Relaxed structures: P-3m1 SnS2(0001) on F-43m GaN(110)

5 cells of SnS2(0001) on 4 of GaN(110), with [1-100] along [1-10]; the film is strained by +0.2% and −1.8% in the plane and +0.9% along its normal. The learned potential PET-MAD placed the film on the substrate, for up to three pairs of terminations. DFT then relaxed up to 6 Å on each side of the interface, with the rest of the substrate held and the rest of the film rigid, and the same atoms of each slab alone.

The interface (48 Ga, 48 N, 40 S and 20 Sn atoms), relaxed in r2SCAN+rVV10:
156
Lattice="-6.359 0 0 -3.1795 -8.993 0 0 0 56" pbc="T T F"
N -6.356 -5.631 7.56
N -3.177 -5.631 7.56
N -6.356 -1.135 7.56
N -3.177 -1.135 7.56
Ga -7.947 -6.527 7.788
Ga -4.767 -6.527 7.788
Ga -4.767 -2.031 7.788
Ga -1.588 -2.031 7.788
Ga -6.357 -8.978 9.118
Ga -3.178 -8.978 9.118
Ga -6.357 -4.481 9.118
Ga -3.178 -4.481 9.118
N -7.947 -7.877 9.158
N -4.768 -7.877 9.158
N -4.768 -3.381 9.158
N -1.588 -3.381 9.158
N -6.358 -5.611 10.742
N -3.179 -5.611 10.742
N -6.358 -1.115 10.742
N -3.179 -1.115 10.742
Ga -7.948 -6.735 10.77
Ga -4.768 -6.735 10.77
Ga -4.768 -2.239 10.77
Ga -1.589 -2.239 10.77
N -7.949 -7.869 12.335
N -4.769 -7.869 12.335
Ga -6.359 -4.497 12.335
Ga -3.18 -4.497 12.335
N -4.769 -3.372 12.335
N -1.59 -3.372 12.335
Ga -3.179 0 12.335
Ga 0 0 12.335
Ga -7.949 -6.745 13.925
Ga -4.769 -6.745 13.925
N -6.359 -5.621 13.925
N -3.179 -5.621 13.925
Ga -4.769 -2.248 13.925
Ga -1.59 -2.248 13.925
N -6.359 -1.124 13.925
N -3.179 -1.124 13.925
N -7.949 -7.869 15.515
N -4.769 -7.869 15.515
Ga -6.359 -4.497 15.515
Ga -3.18 -4.497 15.515
N -4.769 -3.372 15.515
N -1.59 -3.372 15.515
Ga -3.179 0 15.515
Ga 0 0 15.515
Ga -7.949 -6.745 17.105
Ga -4.769 -6.745 17.105
N -6.359 -5.621 17.105
N -3.179 -5.621 17.105
Ga -4.769 -2.248 17.105
Ga -1.59 -2.248 17.105
N -6.359 -1.124 17.105
N -3.179 -1.124 17.105
N -7.949 -7.869 18.695
N -4.769 -7.869 18.695
Ga -6.359 -4.497 18.695
Ga -3.18 -4.497 18.695
N -4.769 -3.372 18.695
N -1.59 -3.372 18.695
Ga -3.179 0 18.695
Ga 0 0 18.695
Ga -7.95 -6.747 20.284
Ga -4.768 -6.747 20.284
N -6.359 -5.625 20.276
N -3.179 -5.622 20.284
Ga -4.768 -2.25 20.284
Ga -1.591 -2.25 20.284
N -6.359 -1.128 20.279
N -3.179 -1.126 20.282
Ga -6.359 -4.489 21.844
Ga -6.359 -8.989 21.861
Ga -3.179 -8.989 21.853
N -7.948 -7.867 21.866
N -4.769 -7.867 21.867
Ga -3.179 -4.494 21.867
N -4.768 -3.369 21.867
N -1.59 -3.369 21.867
N -6.359 -5.636 23.447
Ga -7.945 -6.739 23.489
Ga -4.773 -6.737 23.49
N -3.179 -5.638 23.477
Ga -4.768 -2.241 23.491
Ga -1.591 -2.239 23.491
N -6.359 -1.135 23.464
N -3.179 -1.14 23.468
Ga -3.179 -8.787 24.85
Ga -6.357 -4.302 24.825
Ga -6.359 -8.828 24.89
Ga -3.18 -4.324 24.903
N -7.94 -7.883 25.037
N -4.778 -7.884 25.035
N -4.771 -3.391 25.035
N -1.587 -3.392 25.032
S -6.326 -6.439 27.579
S -3.143 -4.738 27.594
S -6.352 -2.854 27.635
S -3.127 -1.07 27.561
S -3.164 -8.34 27.66
Sn -4.249 -2.881 29.031
Sn -7.401 -8.288 29.053
Sn -4.246 -6.489 29.087
Sn -7.377 -4.693 29.1
Sn -1.027 -1.099 29.163
S -8.476 -6.497 30.541
S -2.16 -2.908 30.542
S -5.32 -8.272 30.565
S -5.268 -4.676 30.563
S -5.241 -1.094 30.579
S -3.185 -8.285 33.617
S -6.365 -6.486 33.617
S -3.185 -4.687 33.617
S -6.365 -2.889 33.617
S -3.185 -1.09 33.617
Sn -7.426 -8.285 35.092
Sn -4.246 -6.486 35.092
Sn -7.426 -4.688 35.092
Sn -4.246 -2.889 35.092
Sn -1.067 -1.09 35.092
S -5.307 -8.285 36.566
S -8.486 -6.486 36.566
S -5.307 -4.688 36.566
S -2.127 -2.889 36.566
S -5.307 -1.091 36.566
S -3.185 -8.285 39.598
S -6.365 -6.486 39.598
S -3.185 -4.687 39.598
S -6.365 -2.889 39.598
S -3.185 -1.09 39.598
Sn -7.426 -8.285 41.073
Sn -4.246 -6.486 41.073
Sn -7.426 -4.688 41.073
Sn -4.246 -2.889 41.073
Sn -1.067 -1.09 41.073
S -5.307 -8.285 42.547
S -8.486 -6.486 42.547
S -5.307 -4.688 42.547
S -2.127 -2.889 42.547
S -5.307 -1.091 42.547
S -3.203 -8.283 45.565
S -6.382 -6.484 45.565
S -3.203 -4.686 45.565
S -6.382 -2.887 45.565
S -3.203 -1.089 45.565
Sn -7.442 -8.283 47.039
Sn -4.262 -6.484 47.039
Sn -7.442 -4.685 47.039
Sn -4.262 -2.887 47.039
Sn -1.083 -1.088 47.039
S -5.324 -8.283 48.513
S -8.503 -6.485 48.513
S -5.324 -4.686 48.513
S -2.144 -2.888 48.513
S -5.324 -1.089 48.513

The strained slab of P-3m1 SnS2(0001) alone (40 S and 20 Sn atoms), relaxed in r2SCAN+rVV10:
60
Lattice="-6.359 0 0 -3.1795 -8.993 0 0 0 34.56" pbc="T T F"
S -3.164 -8.28 6.851
S -6.342 -6.481 6.851
S -3.163 -4.681 6.851
S -6.344 -2.885 6.851
S -3.164 -1.085 6.851
Sn -7.401 -8.28 8.325
Sn -4.222 -6.481 8.326
Sn -7.402 -4.682 8.326
Sn -4.223 -2.883 8.326
Sn -1.043 -1.086 8.325
S -5.284 -8.281 9.8
S -8.464 -6.482 9.8
S -5.284 -4.684 9.8
S -2.104 -2.885 9.801
S -5.285 -1.087 9.8
S -3.188 -8.288 12.812
S -6.367 -6.49 12.812
S -3.188 -4.691 12.812
S -6.367 -2.892 12.812
S -3.188 -1.094 12.812
Sn -7.428 -8.288 14.288
Sn -4.249 -6.49 14.288
Sn -7.428 -4.691 14.288
Sn -4.249 -2.893 14.288
Sn -1.069 -1.094 14.288
S -5.309 -8.289 15.762
S -8.489 -6.49 15.762
S -5.309 -4.691 15.762
S -2.13 -2.893 15.762
S -5.309 -1.094 15.762
S -3.188 -8.288 18.794
S -6.367 -6.49 18.794
S -3.188 -4.691 18.794
S -6.367 -2.892 18.794
S -3.188 -1.094 18.794
Sn -7.428 -8.288 20.269
Sn -4.249 -6.49 20.269
Sn -7.428 -4.691 20.269
Sn -4.249 -2.893 20.269
Sn -1.069 -1.094 20.269
S -5.309 -8.289 21.743
S -8.489 -6.49 21.743
S -5.309 -4.691 21.743
S -2.13 -2.893 21.743
S -5.309 -1.094 21.743
S -3.206 -8.287 24.761
S -6.385 -6.488 24.761
S -3.206 -4.689 24.761
S -6.385 -2.891 24.761
S -3.205 -1.092 24.761
Sn -7.445 -8.286 26.235
Sn -4.265 -6.487 26.235
Sn -7.445 -4.689 26.235
Sn -4.265 -2.89 26.235
Sn -1.085 -1.092 26.235
S -5.327 -8.287 27.709
S -8.506 -6.488 27.709
S -5.327 -4.69 27.709
S -2.147 -2.891 27.709
S -5.327 -1.093 27.709
